Relaxed structures from a DFT study of interstitial F at the coincidence interface of Si-terminated CoSi2(111) with β-Si3N4(0001)

They can include metastable forms and reference structures, such as a clean host or a free molecule. Learned potentials proposed many of the starting structures, and made any amorphous part.

A periodic cell (Co20FN32Si64), relaxed in r2SCAN with the first 26 atoms held:
117
Lattice="7.5171 0 0 -3.7586 6.51 0 3.7586 -2.17 27.2728" pbc="T T T"
Si 3.755 2.171 0.519
Si 0.167 2.176 0.615
Si -1.964 5.275 0.615
Si 1.785 5.571 0.615
Si 9.728 -1.459 23.218
Si 5.142 -1.187 23.218
Si 7.67 2.648 23.218
N -0.004 4.341 23.22
N 2.367 0.247 23.263
N 6.115 1.931 23.263
N 2.783 4.335 23.263
N 8.937 -1.884 24.659
N 5.17 -0.29 24.659
N 8.434 2.176 24.659
Si 2.268 1.125 24.775
Si 5.404 1.406 24.775
N 3.755 2.171 24.774
Si 3.593 3.982 24.775
Si 9.295 -1.256 26.278
Si 5.535 -0.913 26.278
Si 7.711 2.172 26.278
Si 3.755 2.171 26.638
Co 7.246 -2.151 27.038
Co 9.51 0.845 27.038
Co 5.784 1.308 27.038
Co -0.004 4.341 27.212
Si 3.674 0.025 2.1
Si 5.613 3.211 2.102
Si 1.887 3.301 2.104
Si 7.477 0.011 2.196
Co 0.011 2.191 2.863
Co 3.724 2.181 2.867
Co -1.939 5.391 2.862
Co 1.812 5.473 2.869
Si 1.857 1.076 3.641
Si 5.612 1.123 3.647
Si -0.043 4.355 3.632
Si 3.691 4.351 3.648
Si -0.064 2.188 5.168
Si 3.694 2.189 5.174
Si -1.951 5.443 5.165
Si 1.808 5.447 5.172
Co 1.811 1.107 5.926
Co 5.569 1.103 5.936
Co -0.08 4.361 5.918
Co 3.692 4.361 5.935
Si 3.679 0.02 6.695
Si 7.447 0.023 6.705
Si 1.803 3.284 6.677
Si 5.565 3.27 6.706
Si 5.527 1.079 8.224
Si 1.765 1.156 8.213
Si -0.129 4.37 8.215
Si 3.694 4.363 8.227
Co 3.599 0.015 8.996
Co 7.436 0.028 9.009
Co 5.565 3.223 9.019
Co 1.766 3.363 8.961
Si 3.617 2.208 9.695
Si -0.037 2.186 9.773
Si -2.009 5.396 9.793
Si 1.77 5.531 9.767
Si 3.512 0.022 11.249
Si 1.838 3.484 11.203
Si 7.452 0.013 11.335
Si 5.621 3.098 11.268
Co 3.503 2.252 11.915
Co 5.453 -0.782 12.136
Co 0.212 2.177 12.131
Co 5.418 5.187 12.141
Si -0.065 4.369 12.538
Si 1.813 0.824 12.894
Si 3.449 4.434 12.851
Si 5.777 1.225 13.04
F 4.249 1.811 13.604
Si 5.238 -1.128 14.416
N -0.008 4.353 14.404
Si 5.851 5.118 14.407
N 2.293 0.311 14.523
Si 0.266 2.558 14.452
N 2.827 4.307 14.51
N 6.322 1.739 14.632
N 5.133 -0.26 15.932
N 5.16 4.579 15.916
Si 2.43 1.196 15.983
Si 5.379 1.438 16.012
N 3.832 2.162 16.038
N 1.09 2.26 15.964
Si 3.609 3.847 15.966
Si 5.145 -1.163 17.398
N 2.367 0.224 17.415
N 6.21 1.898 17.446
Si 0.239 2.647 17.412
N 0.005 4.339 17.391
N 2.793 4.362 17.411
Si 5.956 5.026 17.39
N 5.161 -0.223 18.858
Si 2.411 1.142 18.883
Si 5.359 1.487 18.889
N 1.03 2.167 18.876
N 3.785 2.167 18.894
Si 3.569 3.869 18.875
N 5.139 4.572 18.853
Si 9.708 -1.496 20.315
Si 5.138 -1.149 20.316
N 2.372 0.215 20.341
N 6.165 1.929 20.348
Si 7.733 2.638 20.323
N 0.006 4.337 20.314
N 2.775 4.355 20.335
N 5.162 -0.229 21.778
Si 2.384 1.157 21.799
Si 5.328 1.48 21.799
N 0.989 2.155 21.787
N 3.763 2.17 21.812
Si 3.572 3.87 21.798
N 5.134 4.583 21.777

A periodic cell (Co20FN32Si64), relaxed in r2SCAN with the first 26 atoms held:
117
Lattice="7.5171 0 0 -3.7586 6.51 0 3.7586 -2.17 27.2728" pbc="T T T"
Si 3.755 2.171 0.519
Si 0.167 2.176 0.615
Si -1.964 5.275 0.615
Si 1.785 5.571 0.615
Si 9.728 -1.459 23.218
Si 5.142 -1.187 23.218
Si 7.67 2.648 23.218
N -0.004 4.341 23.22
N 2.367 0.247 23.263
N 6.115 1.931 23.263
N 2.783 4.335 23.263
N 8.937 -1.884 24.659
N 5.17 -0.29 24.659
N 8.434 2.176 24.659
Si 2.268 1.125 24.775
Si 5.404 1.406 24.775
N 3.755 2.171 24.774
Si 3.593 3.982 24.775
Si 9.295 -1.256 26.278
Si 5.535 -0.913 26.278
Si 7.711 2.172 26.278
Si 3.755 2.171 26.638
Co 7.246 -2.151 27.038
Co 9.51 0.845 27.038
Co 5.784 1.308 27.038
Co -0.004 4.341 27.212
Si 3.702 -0.001 2.11
Si 5.642 3.19 2.109
Si 1.915 3.274 2.11
Si 7.511 -0.017 2.201
Co 0.044 2.163 2.871
Co 3.756 2.152 2.872
Co -1.901 5.363 2.874
Co 1.844 5.445 2.873
Si 1.893 1.044 3.661
Si 5.65 1.094 3.659
Si -0.003 4.324 3.657
Si 3.728 4.321 3.661
Si -0.001 2.138 5.182
Si 3.751 2.137 5.182
Si -1.887 5.387 5.184
Si 1.87 5.397 5.183
Co 1.872 1.051 5.953
Co 5.631 1.051 5.95
Co -0.006 4.306 5.958
Co 3.751 4.305 5.953
Si 3.746 -0.034 6.723
Si 7.509 -0.036 6.718
Si 1.874 3.222 6.726
Si 5.632 3.214 6.723
Si 1.851 1.049 8.243
Si 5.618 1.012 8.242
Si 3.771 4.288 8.244
Si -0.01 4.287 8.256
Co 3.707 -0.058 9.035
Co 7.505 -0.056 9.025
Co 1.884 3.237 9.04
Co 5.658 3.171 9.036
Si 3.753 2.119 9.683
Si 0.036 2.099 9.795
Si -1.924 5.345 9.799
Si 1.862 5.413 9.785
Si 3.592 -0.087 11.301
Si 5.738 3.067 11.303
Si 1.909 3.36 11.32
Si 7.499 -0.082 11.382
Co 3.733 2.151 11.924
Co 5.512 -0.918 12.109
Co 0.228 2.039 12.129
Co 5.484 5.166 12.141
Si -0.011 4.222 12.635
Si 2.025 0.871 12.886
Si 5.612 1.21 12.892
Si 3.546 4.319 12.922
Si 7.616 1.851 14.431
N -0.001 4.389 14.383
Si -1.59 5.129 14.437
Si 1.458 5.348 14.443
N 2.5 0.339 14.502
N 5.894 1.993 14.473
N 2.805 4.261 14.509
F 7.521 0.184 14.679
N 5.125 -0.236 15.929
N 0.958 2.144 15.918
N 5.155 4.614 15.92
Si 2.388 1.198 15.981
Si 5.247 1.475 15.967
Si 3.6 3.894 15.969
N 3.732 2.208 16.055
Si 5.126 -1.143 17.394
N 2.372 0.226 17.417
N 6.127 1.935 17.396
Si 0.176 2.641 17.365
N -0.002 4.342 17.385
N 2.775 4.387 17.413
Si 5.95 5.031 17.391
N 0.982 2.158 18.84
N 5.145 -0.207 18.858
Si 2.38 1.153 18.872
Si 5.326 1.505 18.867
N 3.751 2.182 18.9
Si 3.552 3.883 18.87
N 5.126 4.579 18.854
Si 9.698 -1.488 20.311
Si 5.127 -1.137 20.312
N 2.354 0.224 20.336
N 6.143 1.942 20.333
Si 7.715 2.642 20.303
N -0.003 4.345 20.313
N 2.763 4.365 20.336
N 5.157 -0.223 21.781
Si 2.374 1.161 21.793
Si 5.321 1.486 21.791
N 0.975 2.157 21.776
N 3.754 2.174 21.817
Si 3.567 3.875 21.792
N 5.13 4.587 21.779

A periodic cell (Co20FN32Si64), relaxed in r2SCAN with the first 26 atoms held:
117
Lattice="7.5171 0 0 -3.7586 6.51 0 3.7586 -2.17 27.2728" pbc="T T T"
Si 3.755 2.171 0.519
Si 0.167 2.176 0.615
Si -1.964 5.275 0.615
Si 1.785 5.571 0.615
Si 9.728 -1.459 23.218
Si 5.142 -1.187 23.218
Si 7.67 2.648 23.218
N -0.004 4.341 23.22
N 2.367 0.247 23.263
N 6.115 1.931 23.263
N 2.783 4.335 23.263
N 8.937 -1.884 24.659
N 5.17 -0.29 24.659
N 8.434 2.176 24.659
Si 2.268 1.125 24.775
Si 5.404 1.406 24.775
N 3.755 2.171 24.774
Si 3.593 3.982 24.775
Si 9.295 -1.256 26.278
Si 5.535 -0.913 26.278
Si 7.711 2.172 26.278
Si 3.755 2.171 26.638
Co 7.246 -2.151 27.038
Co 9.51 0.845 27.038
Co 5.784 1.308 27.038
Co -0.004 4.341 27.212
Si 3.691 -0.005 2.093
Si 5.63 3.182 2.09
Si 1.907 3.268 2.093
Si 7.497 -0.023 2.187
Co 3.741 2.145 2.849
Co 0.034 2.154 2.849
Co -1.916 5.358 2.85
Co 1.832 5.438 2.852
Si 1.879 1.035 3.622
Si 5.633 1.087 3.62
Si -0.019 4.316 3.597
Si 3.715 4.312 3.618
Si -0.023 2.119 5.144
Si 3.726 2.121 5.143
Si -1.912 5.369 5.139
Si 1.851 5.39 5.142
Co 1.846 1.019 5.902
Co 5.605 1.041 5.897
Co -0.028 4.296 5.873
Co 3.724 4.295 5.896
Si 3.725 -0.054 6.649
Si 1.844 3.198 6.622
Si 5.607 3.204 6.633
Si 7.475 -0.052 6.673
Si 1.813 0.997 8.181
Si 5.579 1.004 8.177
Si -0.043 4.255 8.154
Si 3.731 4.252 8.173
Co 3.678 -0.094 8.947
Co 1.827 3.156 8.892
Co 5.633 3.174 8.918
Co 7.456 -0.074 8.98
Si 1.828 5.303 9.562
Si 3.713 2.103 9.65
Si -0.011 2.082 9.763
Si -1.969 5.354 9.754
Si 5.603 3.164 11.112
Si 3.543 -0.038 11.199
Si 1.891 3.224 11.171
Si 7.513 -0.049 11.319
Co 1.757 5.406 11.726
Co 3.73 2.128 11.925
Co 5.474 5.21 12.128
Co 0.11 2.079 12.165
Si -0.053 4.271 12.439
Si 3.531 4.221 12.819
Si 2 0.954 12.887
Si 5.555 1.745 13.034
F 5.241 -0.087 13.559
Si 0.144 2.544 14.407
N 0.019 4.401 14.358
Si 5.839 5.151 14.368
N 2.318 0.324 14.537
N 2.814 4.428 14.513
N 6.041 2.065 14.664
Si 1.416 5.307 14.764
N 0.947 2.217 15.932
N 5.152 4.621 15.914
Si 2.34 1.218 15.972
N 3.713 2.223 15.994
Si 3.593 3.92 15.959
N 5.12 -0.175 16.09
Si 5.264 1.547 16.065
N 2.336 0.26 17.418
Si 0.179 2.672 17.412
N -0.004 4.377 17.392
N 2.774 4.398 17.428
Si 5.935 5.062 17.387
Si 5.132 -1.124 17.514
N 6.129 1.978 17.48
N 5.151 -0.183 18.933
Si 2.374 1.167 18.886
Si 5.324 1.527 18.931
N 0.987 2.184 18.865
N 3.749 2.19 18.897
Si 3.558 3.892 18.885
N 5.126 4.595 18.854
Si 9.696 -1.477 20.317
N 2.352 0.233 20.337
Si 7.717 2.657 20.331
N -0.003 4.357 20.316
N 2.765 4.366 20.346
Si 5.131 -1.137 20.36
N 6.145 1.964 20.37
N 5.156 -0.214 21.798
Si 2.376 1.162 21.806
Si 5.319 1.493 21.817
N 0.983 2.163 21.78
N 3.754 2.175 21.811
Si 3.57 3.875 21.805
N 5.13 4.59 21.775

A periodic cell (Co20FN32Si64), relaxed in r2SCAN with the first 26 atoms held:
117
Lattice="7.5171 0 0 -3.7586 6.51 0 3.7586 -2.17 27.2728" pbc="T T T"
Si 3.755 2.171 0.519
Si 0.167 2.176 0.615
Si -1.964 5.275 0.615
Si 1.785 5.571 0.615
Si 9.728 -1.459 23.218
Si 5.142 -1.187 23.218
Si 7.67 2.648 23.218
N -0.004 4.341 23.22
N 2.367 0.247 23.263
N 6.115 1.931 23.263
N 2.783 4.335 23.263
N 8.937 -1.884 24.659
N 5.17 -0.29 24.659
N 8.434 2.176 24.659
Si 2.268 1.125 24.775
Si 5.404 1.406 24.775
N 3.755 2.171 24.774
Si 3.593 3.982 24.775
Si 9.295 -1.256 26.278
Si 5.535 -0.913 26.278
Si 7.711 2.172 26.278
Si 3.755 2.171 26.638
Co 7.246 -2.151 27.038
Co 9.51 0.845 27.038
Co 5.784 1.308 27.038
Co -0.004 4.341 27.212
Si 3.69 0.043 2.089
Si 5.628 3.226 2.094
Si 1.902 3.315 2.094
Si 7.5 0.03 2.188
Co -1.919 5.408 2.85
Co 1.833 5.493 2.849
Co 0.029 2.209 2.851
Co 3.742 2.2 2.85
Si 1.879 1.095 3.62
Si 5.633 1.144 3.621
Si -0.018 4.376 3.595
Si 3.712 4.372 3.624
Si -0.02 2.217 5.142
Si 3.728 2.229 5.144
Si -1.915 5.477 5.143
Si 1.843 5.489 5.139
Co 1.851 1.139 5.899
Co 5.612 1.141 5.899
Co -0.03 4.392 5.87
Co 3.713 4.41 5.904
Si 3.724 0.056 6.634
Si 1.843 3.315 6.644
Si 5.6 3.316 6.621
Si 7.487 0.067 6.681
Si -0.06 4.417 8.148
Si 5.568 1.149 8.177
Si 1.832 1.173 8.178
Si 3.709 4.445 8.183
Co 3.685 0.041 8.921
Co 1.836 3.378 8.937
Co 5.57 3.351 8.89
Co 7.482 0.098 8.999
Si 3.716 2.244 9.649
Si -0.081 2.291 9.558
Si -1.955 5.476 9.768
Si 1.858 5.538 9.757
Si 3.69 0.06 11.114
Si 5.593 3.245 11.17
Si 1.939 3.446 11.193
Si 7.467 0.005 11.336
Co 0.033 2.267 11.721
Co 3.722 2.2 11.923
Co 5.521 -0.855 12.13
Co 5.494 5.355 12.17
Si -0.044 4.4 12.442
Si 5.635 1.325 12.818
Si 3.572 4.282 12.886
Si 2.478 0.808 13.034
F 1.053 1.998 13.558
Si 5.29 -1.137 14.369
N 0.035 4.278 14.361
Si 5.882 5.099 14.409
N 6.175 1.845 14.511
N 2.872 4.327 14.538
N 2.519 0.232 14.665
Si 0.119 2.615 14.763
N 5.177 -0.274 15.915
N 5.196 4.569 15.935
Si 5.347 1.426 15.958
N 3.818 2.171 15.994
Si 3.636 3.863 15.974
Si 2.458 1.165 16.064
N 1.037 2.15 16.089
Si 5.167 -1.171 17.388
N 6.172 1.899 17.426
N 0.027 4.314 17.393
N 2.808 4.347 17.419
Si 5.976 5.009 17.413
N 2.399 0.203 17.481
Si 0.211 2.618 17.513
N 5.168 -0.235 18.853
Si 2.412 1.127 18.931
Si 5.343 1.475 18.885
N 1.017 2.133 18.932
N 3.773 2.16 18.897
Si 3.575 3.863 18.887
N 5.149 4.555 18.866
Si 9.711 -1.507 20.331
Si 5.141 -1.155 20.318
N 6.151 1.927 20.345
N 0.009 4.329 20.316
N 2.777 4.35 20.338
N 2.38 0.2 20.371
Si 7.718 2.629 20.359
N 5.163 -0.231 21.774
Si 2.385 1.154 21.816
Si 5.323 1.477 21.805
N 0.988 2.148 21.798
N 3.759 2.168 21.811
Si 3.57 3.867 21.806
N 5.134 4.572 21.781

A periodic cell (Co20FN32Si64), relaxed in r2SCAN with the first 26 atoms held:
117
Lattice="7.5171 0 0 -3.7586 6.51 0 3.7586 -2.17 27.2728" pbc="T T T"
Si 3.755 2.171 0.519
Si 0.167 2.176 0.615
Si -1.964 5.275 0.615
Si 1.785 5.571 0.615
Si 9.728 -1.459 23.218
Si 5.142 -1.187 23.218
Si 7.67 2.648 23.218
N -0.004 4.341 23.22
N 2.367 0.247 23.263
N 6.115 1.931 23.263
N 2.783 4.335 23.263
N 8.937 -1.884 24.659
N 5.17 -0.29 24.659
N 8.434 2.176 24.659
Si 2.268 1.125 24.775
Si 5.404 1.406 24.775
N 3.755 2.171 24.774
Si 3.593 3.982 24.775
Si 9.295 -1.256 26.278
Si 5.535 -0.913 26.278
Si 7.711 2.172 26.278
Si 3.755 2.171 26.638
Co 7.246 -2.151 27.038
Co 9.51 0.845 27.038
Co 5.784 1.308 27.038
Co -0.004 4.341 27.212
Si 3.706 -0.017 2.103
Si 5.649 3.172 2.1
Si 1.925 3.255 2.103
Si 7.52 -0.04 2.196
Co 0.054 2.138 2.86
Co 3.763 2.133 2.867
Co -1.893 5.344 2.869
Co 1.852 5.425 2.864
Si 1.902 1.023 3.648
Si 5.656 1.072 3.641
Si 0.006 4.299 3.631
Si 3.737 4.299 3.647
Si 0.013 2.096 5.165
Si 3.767 2.103 5.173
Si -1.87 5.351 5.171
Si 1.888 5.359 5.168
Co 1.886 1.017 5.935
Co 5.646 1.013 5.926
Co 0.013 4.259 5.917
Co 3.769 4.271 5.936
Si 3.762 -0.081 6.675
Si 7.525 -0.072 6.704
Si 1.893 3.184 6.706
Si 5.651 3.175 6.694
Si 5.616 0.947 8.21
Si 1.875 1.016 8.226
Si 0.022 4.207 8.214
Si 3.803 4.245 8.224
Co 3.708 -0.159 8.959
Co 7.521 -0.084 9.009
Co 5.691 3.104 8.995
Co 1.932 3.206 9.018
Si 3.785 2.024 9.694
Si 0.082 2.072 9.795
Si -1.929 5.272 9.768
Si 1.876 5.382 9.773
Si 3.567 -0.153 11.201
Si 5.728 3.03 11.248
Si 7.527 -0.062 11.333
Si 2.01 3.317 11.265
Co 3.801 1.902 11.913
Co 5.515 -0.904 12.132
Co 0.306 2.098 12.142
Co 5.457 5.113 12.136
Si -0.004 4.269 12.538
Si 1.94 0.769 12.853
Si 5.885 1.16 12.895
Si 3.557 4.394 13.042
F 3.806 2.777 13.601
Si 0.151 2.509 14.408
N -0.014 4.327 14.404
Si 5.868 5.102 14.415
Si 5.16 -1.046 14.453
N 2.367 0.296 14.511
N 6.091 1.834 14.523
N 2.843 4.611 14.635
N 0.964 2.181 15.916
N 5.17 4.576 15.932
N 5.007 -0.183 15.965
Si 2.374 1.204 15.966
Si 5.259 1.509 15.983
N 3.721 2.241 16.037
Si 3.575 3.943 16.013
Si 5.099 -1.114 17.413
N 2.337 0.241 17.411
N 6.133 1.941 17.415
Si 0.18 2.648 17.39
N -0.007 4.347 17.392
N 2.763 4.433 17.447
Si 5.946 5.04 17.398
N 5.119 -0.188 18.877
Si 2.376 1.16 18.875
Si 5.316 1.521 18.883
N 0.982 2.167 18.853
N 3.742 2.198 18.894
Si 3.544 3.901 18.89
N 5.124 4.584 18.859
Si 9.696 -1.482 20.316
Si 5.12 -1.128 20.324
N 2.353 0.23 20.335
N 6.139 1.95 20.341
Si 7.711 2.649 20.315
N -0.006 4.351 20.314
N 2.758 4.378 20.348
N 5.151 -0.217 21.787
Si 2.374 1.162 21.798
Si 5.318 1.491 21.8
N 0.976 2.159 21.777
N 3.752 2.178 21.812
Si 3.566 3.879 21.799
N 5.129 4.589 21.778

A periodic cell (Co20FN32Si64), relaxed in r2SCAN with the first 26 atoms held:
117
Lattice="7.5171 0 0 -3.7586 6.51 0 3.7586 -2.17 27.2728" pbc="T T T"
Si 3.755 2.171 0.519
Si 0.167 2.176 0.615
Si -1.964 5.275 0.615
Si 1.785 5.571 0.615
Si 9.728 -1.459 23.218
Si 5.142 -1.187 23.218
Si 7.67 2.648 23.218
N -0.004 4.341 23.22
N 2.367 0.247 23.263
N 6.115 1.931 23.263
N 2.783 4.335 23.263
N 8.937 -1.884 24.659
N 5.17 -0.29 24.659
N 8.434 2.176 24.659
Si 2.268 1.125 24.775
Si 5.404 1.406 24.775
N 3.755 2.171 24.774
Si 3.593 3.982 24.775
Si 9.295 -1.256 26.278
Si 5.535 -0.913 26.278
Si 7.711 2.172 26.278
Si 3.755 2.171 26.638
Co 7.246 -2.151 27.038
Co 9.51 0.845 27.038
Co 5.784 1.308 27.038
Co -0.004 4.341 27.212
Si 3.723 0.015 2.099
Si 5.667 3.198 2.098
Si 1.941 3.283 2.098
Si 7.54 -0.003 2.195
Co 0.073 2.173 2.863
Co 3.783 2.162 2.867
Co -1.874 5.378 2.863
Co 1.874 5.462 2.857
Si 1.923 1.059 3.65
Si 5.679 1.105 3.643
Si 0.03 4.338 3.619
Si 3.759 4.331 3.636
Si 0.05 2.157 5.163
Si 3.801 2.151 5.17
Si -1.84 5.417 5.162
Si 1.925 5.411 5.155
Co 1.918 1.075 5.945
Co 5.693 1.054 5.931
Co 0.05 4.338 5.904
Co 3.805 4.328 5.921
Si 5.696 3.236 6.633
Si 3.802 -0.009 6.695
Si 7.572 -0.021 6.716
Si 1.926 3.251 6.682
Si 5.692 1.005 8.211
Si 1.92 1.097 8.23
Si 3.883 4.312 8.191
Si 0.079 4.36 8.193
Co 5.799 3.154 8.904
Co 3.759 0.007 9.019
Co 1.952 3.315 8.99
Co 7.586 -0.059 9.063
Si 3.831 2.253 9.662
Si -1.831 5.282 9.697
Si 0.163 2.102 9.761
Si 1.904 5.459 9.796
Si 5.913 3.068 11.142
Si 4.026 0.398 11.161
Si 1.958 3.393 11.25
Si 7.393 -0.038 11.424
F 2.435 0.122 11.992
Co 3.96 2.522 11.98
Co 5.292 4.922 12.138
Co 5.424 -0.869 12.178
Co 0.297 2.107 12.152
Si -0.026 4.282 12.539
Si 5.714 1.282 12.912
Si 3.385 4.408 13.034
Si 2.274 1.513 13.115
Si 5.116 -1.104 14.448
Si 0.114 2.524 14.435
N -0.094 4.324 14.427
Si 5.783 5.124 14.397
N 2.365 0.331 14.476
N 6.074 1.839 14.551
N 2.711 4.373 14.632
N 0.939 2.153 15.937
N 5.09 4.631 15.931
N 5.045 -0.229 15.96
Si 2.348 1.171 15.976
Si 5.257 1.466 15.988
N 3.717 2.194 15.977
Si 3.545 3.886 16.015
Si 5.085 -1.15 17.415
N 2.336 0.226 17.42
N 6.107 1.928 17.422
Si 0.157 2.631 17.401
N -0.041 4.331 17.384
Si 5.914 5.03 17.396
N 2.731 4.372 17.453
N 5.116 -0.212 18.872
Si 2.362 1.148 18.881
Si 5.303 1.497 18.888
N 0.965 2.15 18.858
N 3.731 2.178 18.888
Si 3.53 3.88 18.897
N 5.102 4.578 18.861
Si 9.685 -1.491 20.317
Si 5.111 -1.142 20.327
N 2.346 0.22 20.338
N 6.128 1.939 20.34
Si 7.699 2.638 20.319
N -0.017 4.34 20.311
N 2.747 4.361 20.354
N 5.147 -0.223 21.784
Si 2.369 1.158 21.799
Si 5.314 1.485 21.804
N 0.97 2.153 21.776
N 3.747 2.172 21.81
Si 3.563 3.872 21.803
N 5.124 4.584 21.78

A periodic cell (Co20FN32Si64), relaxed in r2SCAN with the first 26 atoms held:
117
Lattice="7.5171 0 0 -3.7586 6.51 0 3.7586 -2.17 27.2728" pbc="T T T"
Si 3.755 2.171 0.519
Si 0.167 2.176 0.615
Si -1.964 5.275 0.615
Si 1.785 5.571 0.615
Si 9.728 -1.459 23.218
Si 5.142 -1.187 23.218
Si 7.67 2.648 23.218
N -0.004 4.341 23.22
N 2.367 0.247 23.263
N 6.115 1.931 23.263
N 2.783 4.335 23.263
N 8.937 -1.884 24.659
N 5.17 -0.29 24.659
N 8.434 2.176 24.659
Si 2.268 1.125 24.775
Si 5.404 1.406 24.775
N 3.755 2.171 24.774
Si 3.593 3.982 24.775
Si 9.295 -1.256 26.278
Si 5.535 -0.913 26.278
Si 7.711 2.172 26.278
Si 3.755 2.171 26.638
Co 7.246 -2.151 27.038
Co 9.51 0.845 27.038
Co 5.784 1.308 27.038
Co -0.004 4.341 27.212
Si 3.704 0.027 2.106
Si 5.647 3.214 2.108
Si 1.917 3.302 2.107
Si 7.517 0.013 2.2
Co 0.049 2.194 2.872
Co 3.76 2.182 2.871
Co -1.896 5.393 2.873
Co 1.848 5.478 2.872
Si 1.899 1.079 3.658
Si 5.655 1.128 3.656
Si 0.003 4.357 3.653
Si 3.733 4.354 3.655
Si 0.006 2.194 5.181
Si 3.76 2.196 5.182
Si -1.876 5.448 5.184
Si 1.88 5.452 5.182
Co 5.636 1.109 5.945
Co 3.762 4.366 5.944
Co 1.884 1.117 5.95
Co 0.006 4.366 5.951
Si 3.754 0.027 6.728
Si 7.52 0.029 6.71
Si 1.887 3.292 6.73
Si 5.644 3.278 6.714
Si 5.617 1.091 8.232
Si 1.868 1.156 8.24
Si 3.801 4.371 8.23
Si 0.009 4.38 8.253
Co 3.702 0.036 9.046
Co 7.518 0.042 9.009
Co 5.683 3.246 9.019
Co 1.919 3.359 9.051
Si 3.77 2.211 9.741
Si 0.076 2.213 9.788
Si -1.921 5.422 9.792
Si 1.869 5.538 9.813
Si 3.586 0.057 11.293
Si 7.511 0.068 11.301
Si 5.735 3.141 11.263
Si 2.017 3.513 11.324
Co 3.749 2.203 12.008
Co 0.307 2.18 12.124
Co 5.447 5.201 12.141
Co 5.503 -0.787 12.173
Si -0.008 4.362 12.529
Si 1.984 0.894 12.915
Si 5.759 1.32 12.878
Si 3.549 5.038 13.283
F 7.511 -0.167 14.405
Si 0.133 2.496 14.395
N -0.047 4.299 14.405
Si 5.876 5.101 14.439
N 2.498 0.279 14.504
N 6.005 1.963 14.498
N 2.705 4.155 14.547
Si 1.402 5.324 14.458
N 5.124 -0.263 15.93
N 0.942 2.116 15.902
N 5.123 4.562 15.925
Si 2.369 1.159 15.96
Si 5.282 1.448 15.956
N 3.743 2.147 16.031
Si 3.563 3.827 15.984
Si 5.119 -1.172 17.399
N 2.339 0.201 17.409
N 6.13 1.902 17.401
Si 0.176 2.608 17.375
N -0.016 4.314 17.36
N 2.756 4.34 17.428
Si 5.929 5.002 17.39
N 0.98 2.138 18.844
N 5.137 -0.232 18.856
Si 2.374 1.127 18.868
Si 5.32 1.48 18.869
N 3.746 2.155 18.892
Si 3.544 3.856 18.884
N 5.118 4.553 18.858
Si 9.693 -1.503 20.313
Si 5.123 -1.154 20.317
N 2.35 0.208 20.335
N 6.139 1.925 20.329
Si 7.71 2.627 20.306
N -0.008 4.33 20.305
N 2.759 4.348 20.342
N 5.154 -0.23 21.777
Si 2.372 1.153 21.793
Si 5.32 1.479 21.795
N 0.973 2.15 21.774
N 3.753 2.165 21.811
Si 3.566 3.866 21.799
N 5.129 4.577 21.78

A slab (Co20FN32Si64), relaxed in r2SCAN with the first 26 atoms held:
117
Lattice="7.5171 0 0 -3.7586 6.51 0 0 0 38.84" pbc="T T F"
Si 0.153 2.648 15.513
N -0.004 4.341 15.516
Si -1.548 5.051 15.513
Si 1.383 5.323 15.513
N 2.367 0.247 15.559
N 6.115 1.93 15.559
N 2.783 4.335 15.559
N 0.917 2.176 16.954
N -2.339 4.626 16.954
N 1.41 6.22 16.954
Si 2.268 1.125 17.071
Si 5.404 1.406 17.071
N 3.755 2.171 17.07
Si 3.593 3.981 17.071
Si 0.194 2.171 18.574
Si -1.982 5.254 18.574
Si 1.775 5.597 18.574
Si 3.755 2.171 18.934
Co 1.993 0.845 19.334
Co 5.784 1.308 19.334
Co 3.487 4.359 19.334
Co -0.004 4.341 19.508
Si 7.513 0.001 20.088
Si 3.926 0.006 20.184
Si 1.795 3.105 20.184
Si 5.544 3.401 20.184
F -2.415 4.599 5.426
N -0.04 4.351 6.525
Si -1.637 5.137 6.678
N 2.301 0.26 6.771
N 6.158 1.844 6.762
N 2.721 4.344 6.792
Si -0.019 2.702 6.969
Si 1.367 5.158 7.006
Si 2.379 1.157 8.152
Si 5.324 1.482 8.158
N 3.758 2.184 8.203
Si 3.563 3.894 8.152
N -2.359 4.563 8.187
N 1.007 2.241 8.256
N 1.278 6.284 8.274
N 2.324 0.25 9.686
N 6.14 1.898 9.692
Si 0.174 2.63 9.722
N -0.016 4.34 9.691
N 2.788 4.384 9.696
Si -1.593 5.053 9.652
Si 1.375 5.355 9.731
Si 2.378 1.149 11.14
Si 5.323 1.497 11.146
Si 3.56 3.884 11.139
N -2.384 4.58 11.142
N 0.987 2.163 11.174
N 3.751 2.178 11.165
N 1.379 6.296 11.18
N 2.36 0.226 12.624
N 6.134 1.94 12.629
Si 0.189 2.64 12.615
N -0.004 4.342 12.627
N 2.77 4.357 12.628
Si -1.578 5.025 12.594
Si 1.373 5.361 12.618
Si 2.374 1.158 14.077
Si 5.318 1.483 14.08
N 0.974 2.152 14.083
N 3.753 2.172 14.119
Si 3.572 3.874 14.078
N -2.385 4.59 14.076
N 1.401 6.284 14.086
Si 1.885 1.034 21.673
Si 5.674 1.131 21.671
Si 3.701 4.364 21.672
Si -0.005 4.347 21.768
Co 3.806 0.011 22.445
Co 7.51 0.005 22.447
Co 1.854 3.21 22.442
Co 5.602 3.303 22.445
Si -0.036 2.17 23.227
Si 3.755 2.174 23.218
Si 1.892 5.401 23.227
Si -1.872 5.457 23.228
Si 3.761 0.008 24.757
Si 7.511 0.008 24.758
Si 1.869 3.253 24.755
Si 5.626 3.27 24.757
Co -0.014 2.178 25.516
Co 3.752 2.179 25.515
Co -1.882 5.442 25.517
Co 1.878 5.426 25.515
Si 1.87 1.099 26.285
Si 5.631 1.09 26.285
Si -0.006 4.351 26.286
Si 3.757 4.352 26.285
Si -0.008 2.192 27.82
Si 3.752 2.193 27.822
Si -1.884 5.449 27.82
Si 1.875 5.447 27.819
Co 1.873 1.107 28.585
Co 5.629 1.103 28.585
Co -0.006 4.36 28.586
Co 3.756 4.359 28.585
Si -0.006 0.017 29.375
Si 3.75 0.016 29.372
Si -1.884 3.27 29.373
Si 1.874 3.273 29.372
Si 1.873 1.115 30.887
Si 5.633 1.115 30.888
Si -0.005 4.37 30.889
Si 3.753 4.371 30.888
Co -0.006 0.03 31.664
Co 3.752 0.03 31.659
Co -1.884 3.284 31.66
Co 1.874 3.285 31.66
Si -0.006 2.197 32.318
Si 3.753 2.197 32.315
Si -1.885 5.452 32.316
Si 1.873 5.453 32.318
